Relaxed crystal structures

BeGeAs2 (Pna21), relaxed in r2SCAN+rVV10:
{"group": "Pna2_1", "cell": {"a": 6.58, "b": 7.578, "c": 6.283}, "sites": [["Be", "4a", 0.0849, 0.6247, 0], ["Ge", "4a", 0.0834, 0.1252, 0.0007], ["As", "4a", 0.0923, 0.1397, 0.3886], ["As", "4a", 0.0742, 0.6106, 0.3594]]}

BeSiAs2 (Pmc21), relaxed in r2SCAN+rVV10:
{"group": "Pmc2_1", "cell": {"a": 3.738, "b": 6.485, "c": 6.194}, "sites": [["Be", "2a", 0, 0.3296, 0], ["Si", "2b", 0.5, 0.836, 0.0005], ["As", "2a", 0, 0.3463, 0.3651], ["As", "2b", 0.5, 0.8204, 0.3826]]}

BeSiAs2 (P-4m2), relaxed in r2SCAN+rVV10:
{"group": "P-4m2", "cell": {"a": 3.757, "c": 5.313}, "sites": [["Be", "1a", 0, 0, 0], ["Si", "1c", 0.5, 0.5, 0.5], ["As", "2g", 0, 0.5, 0.2295]]}

BeSiAs2 (Pca21), relaxed in r2SCAN+rVV10:
{"group": "Pca2_1", "cell": {"a": 6.489, "b": 7.513, "c": 12.328}, "sites": [["Be", "4a", 0.4171, 0.3744, 0], ["Be", "4a", 0.7488, 0.8754, 0.25], ["Si", "4a", 0.4152, 0.8752, -0.0007], ["Si", "4a", 0.7491, 0.3753, 0.2508], ["As", "4a", 0.4201, 0.8831, 0.1918], ["As", "4a", 0.4102, 0.3663, 0.1838], ["As", "4a", 0.7561, 0.3844, 0.4416], ["As", "4a", 0.7445, 0.8662, 0.4319]]}
